Relaxed structures: P-43m Cu3NbS4(110) on R-3c Cr2O3(01-12)

2 cells of Cu3NbS4(110) on 3 of Cr2O3(01-12), with [001] along [01-1-1]; the film is strained by −1.5% and −3.8% in the plane and +2.3% along its normal. The learned potential PET-MAD placed the film on the substrate, for up to three pairs of terminations. DFT then relaxed up to 6 Å on each side of the interface, with the rest of the substrate held and the rest of the film rigid, and the same atoms of each slab alone.

The interface (60 Cr, 30 Cu, 10 Nb, 90 O and 40 S atoms), relaxed in r2SCAN+rVV10:
230
Lattice="0 5.364 0 -14.8291 0 0 0 0 51.2" pbc="T T F"
O -13.098 1.158 6.601
O -8.155 1.158 6.601
O -3.212 1.158 6.601
O -14.084 3.84 6.601
O -9.141 3.84 6.601
O -4.198 3.84 6.601
Cr -14.672 0.255 7.019
Cr -9.729 0.255 7.019
Cr -4.786 0.255 7.019
Cr -12.511 2.937 7.02
Cr -7.567 2.937 7.02
Cr -2.624 2.937 7.02
O -10.845 1.758 7.577
O -5.902 1.758 7.577
O -0.959 1.758 7.577
O -11.395 4.441 7.577
O -6.452 4.441 7.577
O -1.509 4.441 7.577
Cr -12.323 0.574 8.391
Cr -7.38 0.574 8.391
Cr -2.437 0.574 8.391
Cr -9.918 3.255 8.39
Cr -4.975 3.255 8.39
Cr -0.032 3.255 8.39
O -13.127 2.498 8.833
O -8.184 2.498 8.833
O -3.241 2.498 8.833
O -14.056 5.18 8.833
O -9.113 5.18 8.833
O -4.17 5.18 8.833
O -11.594 0.728 10.171
O -6.651 0.728 10.171
O -1.708 0.728 10.171
O -10.648 3.41 10.171
O -5.705 3.41 10.171
O -0.762 3.41 10.171
Cr -12.359 2.636 10.566
Cr -7.416 2.636 10.566
Cr -2.473 2.636 10.566
Cr -14.827 5.317 10.565
Cr -9.884 5.317 10.565
Cr -4.941 5.317 10.565
O -13.878 1.416 11.324
O -8.935 1.416 11.324
O -3.992 1.416 11.324
O -13.309 4.098 11.324
O -8.366 4.098 11.324
O -3.422 4.098 11.324
Cr -12.358 0.296 12.027
Cr -7.415 0.296 12.027
Cr -2.471 0.296 12.027
Cr -9.886 2.978 12.027
Cr -4.943 2.978 12.027
Cr 0 2.978 12.027
O -11.597 2.116 12.439
O -6.654 2.116 12.439
O -1.711 2.116 12.439
O -10.646 4.798 12.439
O -5.703 4.798 12.439
O -0.76 4.798 12.439
O -13.118 0.311 13.833
O -8.175 0.311 13.833
O -3.232 0.311 13.833
O -14.069 2.993 13.833
O -9.126 2.993 13.833
O -4.183 2.993 13.833
Cr -12.358 2.131 14.245
Cr -7.415 2.131 14.245
Cr -2.471 2.131 14.245
Cr -9.886 4.813 14.245
Cr -4.943 4.813 14.245
Cr 0 4.813 14.245
O -10.837 1.011 14.948
O -5.894 1.011 14.948
O -0.951 1.011 14.948
O -11.407 3.693 14.948
O -6.463 3.693 14.948
O -1.52 3.693 14.948
Cr -9.886 2.573 15.652
Cr -4.943 2.573 15.652
Cr 0 2.573 15.652
Cr -12.358 5.255 15.652
Cr -7.415 5.255 15.652
Cr -2.471 5.255 15.652
O -13.118 1.712 16.063
O -8.175 1.712 16.063
O -3.232 1.712 16.063
O -14.069 4.394 16.063
O -9.126 4.394 16.063
O -4.183 4.394 16.063
O -10.646 2.588 17.458
O -5.703 2.588 17.458
O -0.76 2.588 17.458
O -11.597 5.27 17.458
O -6.654 5.27 17.458
O -1.711 5.27 17.458
Cr -12.358 1.727 17.869
Cr -7.415 1.727 17.869
Cr -2.471 1.727 17.869
Cr -9.886 4.409 17.869
Cr -4.943 4.409 17.869
Cr 0 4.409 17.869
O -13.877 0.607 18.573
O -8.938 0.611 18.569
O -3.99 0.604 18.566
O -13.308 3.292 18.575
O -8.367 3.29 18.567
O -3.424 3.287 18.565
Cr -9.893 2.174 19.281
Cr -4.955 2.166 19.253
Cr -0.001 2.169 19.278
Cr -2.458 4.846 19.258
Cr -12.349 4.858 19.274
Cr -7.411 4.853 19.254
O -11.598 1.313 19.692
O -6.655 1.308 19.677
O -1.701 1.298 19.679
O -10.653 3.991 19.693
O -5.716 3.983 19.671
O -0.758 3.987 19.692
O -4.184 2.166 21.041
O -3.236 4.84 21.044
O -8.192 4.872 21.046
O -14.085 2.182 21.098
O -9.133 2.206 21.087
O -13.121 4.867 21.078
Cr -12.362 1.348 21.54
Cr -7.424 1.33 21.499
Cr -2.468 1.297 21.505
Cr -9.909 4.012 21.52
Cr -4.955 3.986 21.494
Cr -0.023 3.995 21.517
O -10.84 0.222 22.243
O -5.893 0.194 22.185
O -0.976 0.175 22.239
O -6.474 2.876 22.205
O -1.534 2.88 22.189
O -11.404 2.906 22.267
Cr -4.86 1.761 22.791
Cr -2.605 4.421 22.82
Cr -12.434 4.507 22.839
Cr -7.449 4.463 22.76
Cr -14.822 1.748 22.892
Cr -9.827 1.801 22.931
O -3.31 0.813 23.206
O -4.198 3.517 23.236
O -13.172 0.873 23.26
O -8.158 0.858 23.273
O -14.038 3.558 23.322
O -9.1 3.636 23.306
Cu -9.089 4.999 24.829
S -1.425 1.857 25.029
Cu -14.706 3.609 25.095
S -10.532 1.42 25.165
S -7.794 4.271 26.64
Nb -9.727 2.937 26.761
Nb -1.932 3.228 26.811
S -3.801 4.563 26.804
Cu -1.921 0.54 26.919
S -0.049 4.603 27.047
S -11.495 4.313 27.149
Cu -9.633 0.241 27.158
S -2.072 1.919 28.734
S -9.426 1.758 28.78
Cu -7.657 3.191 28.76
Cu -3.912 3.31 28.759
S -13.198 1.79 28.946
S -5.756 1.863 28.89
Cu -0.216 3.206 28.883
Cu -11.237 3.074 28.99
Cu -13.195 0.476 30.814
Cu -5.78 0.476 30.814
Nb -13.191 3.15 30.81
Nb -5.777 3.15 30.81
S -11.311 4.488 30.809
S -7.658 4.495 30.813
S -3.896 4.488 30.809
S -0.244 4.495 30.813
S -13.188 1.835 32.713
S -5.773 1.835 32.713
S -9.48 1.834 32.85
S -2.066 1.834 32.85
Cu -11.336 3.216 32.782
Cu -7.628 3.211 32.78
Cu -3.921 3.216 32.782
Cu -0.213 3.211 32.78
Nb -9.484 3.15 34.75
Nb -2.069 3.15 34.75
S -7.604 4.488 34.749
S -0.189 4.488 34.749
Cu -9.487 0.476 34.754
Cu -2.073 0.476 34.754
S -11.365 4.495 34.753
S -3.951 4.495 34.753
S -9.48 1.835 36.653
S -2.066 1.835 36.653
Cu -11.335 3.211 36.72
Cu -7.628 3.216 36.721
Cu -3.92 3.211 36.72
Cu -0.214 3.216 36.721
S -13.187 1.834 36.789
S -5.773 1.834 36.789
Cu -13.195 0.476 38.693
Cu -5.78 0.476 38.693
Nb -13.191 3.15 38.689
Nb -5.777 3.15 38.689
S -11.311 4.488 38.688
S -7.658 4.495 38.692
S -3.896 4.488 38.688
S -0.244 4.495 38.692
S -13.2 1.831 40.584
S -5.785 1.831 40.584
Cu -7.685 3.169 40.616
Cu -0.271 3.169 40.616
Cu -11.357 3.279 40.701
Cu -3.942 3.279 40.701
S -9.541 1.862 40.787
S -2.126 1.862 40.787
S -7.538 4.492 42.492
S -0.123 4.492 42.492
Cu -9.407 0.483 42.629
Cu -1.993 0.483 42.629
S -11.314 4.538 42.635
S -3.9 4.538 42.635
Nb -9.492 3.164 42.705
Nb -2.077 3.164 42.705
Cu -14.741 2.925 44.048
Cu -7.327 2.925 44.048
S -9.128 1.754 44.544
S -1.714 1.754 44.544

The strained slab of P-43m Cu3NbS4(110) alone (30 Cu, 10 Nb and 40 S atoms), relaxed in r2SCAN+rVV10:
80
Lattice="0 5.364 0 -14.8291 0 0 0 0 33.6" pbc="T T F"
S -9.582 1.971 6.834
S -1.71 1.771 7.203
Cu -14.762 2.987 7.645
Cu -8.494 0.408 7.764
Nb -9.529 2.92 8.922
Nb -2.079 3.171 9.044
Cu -1.974 0.491 9.123
S -11.369 4.303 9.108
S -7.62 4.306 9.111
S -3.893 4.557 9.11
S -0.113 4.493 9.251
Cu -9.577 0.026 9.899
S -2.125 1.863 10.973
Cu -3.942 3.287 11.033
S -9.514 1.845 11.061
S -5.795 1.852 11.147
Cu -11.319 3.191 11.069
Cu -7.716 3.197 11.121
Cu -0.281 3.178 11.121
S -13.215 1.819 11.167
Cu -13.201 0.488 13.049
Cu -5.787 0.488 13.049
Nb -13.198 3.162 13.045
Nb -5.783 3.162 13.045
S -11.317 4.501 13.044
S -7.665 4.508 13.047
S -3.903 4.501 13.044
S -0.25 4.508 13.047
S -13.194 1.847 14.947
S -5.779 1.847 14.947
Cu -11.342 3.228 15.016
Cu -7.634 3.223 15.015
Cu -3.928 3.228 15.016
Cu -0.22 3.223 15.015
S -9.487 1.846 15.084
S -2.072 1.846 15.084
Cu -9.494 0.488 16.988
Cu -2.079 0.488 16.988
Nb -9.491 3.162 16.984
Nb -2.076 3.162 16.984
S -11.372 4.508 16.987
S -7.61 4.501 16.983
S -3.957 4.508 16.987
S -0.196 4.501 16.983
S -9.487 1.847 18.887
S -2.072 1.847 18.887
S -13.194 1.846 19.024
S -5.779 1.846 19.024
Cu -11.341 3.223 18.954
Cu -7.635 3.228 18.956
Cu -3.927 3.223 18.954
Cu -0.22 3.228 18.956
Cu -13.201 0.488 20.928
Cu -5.787 0.488 20.928
Nb -13.198 3.162 20.924
Nb -5.783 3.162 20.924
S -11.317 4.501 20.923
S -7.665 4.508 20.927
S -3.903 4.501 20.923
S -0.25 4.508 20.927
S -13.206 1.843 22.818
S -5.792 1.843 22.818
Cu -7.692 3.182 22.851
Cu -0.277 3.182 22.851
Cu -11.363 3.291 22.935
Cu -3.949 3.291 22.935
S -9.547 1.874 23.021
S -2.132 1.874 23.021
S -7.544 4.504 24.727
S -0.129 4.504 24.727
Cu -9.414 0.495 24.863
Cu -1.999 0.495 24.863
Nb -9.498 3.176 24.939
Nb -2.084 3.176 24.939
S -11.32 4.55 24.869
S -3.906 4.55 24.869
Cu -14.748 2.937 26.282
Cu -7.333 2.937 26.282
S -9.135 1.766 26.779
S -1.72 1.766 26.779
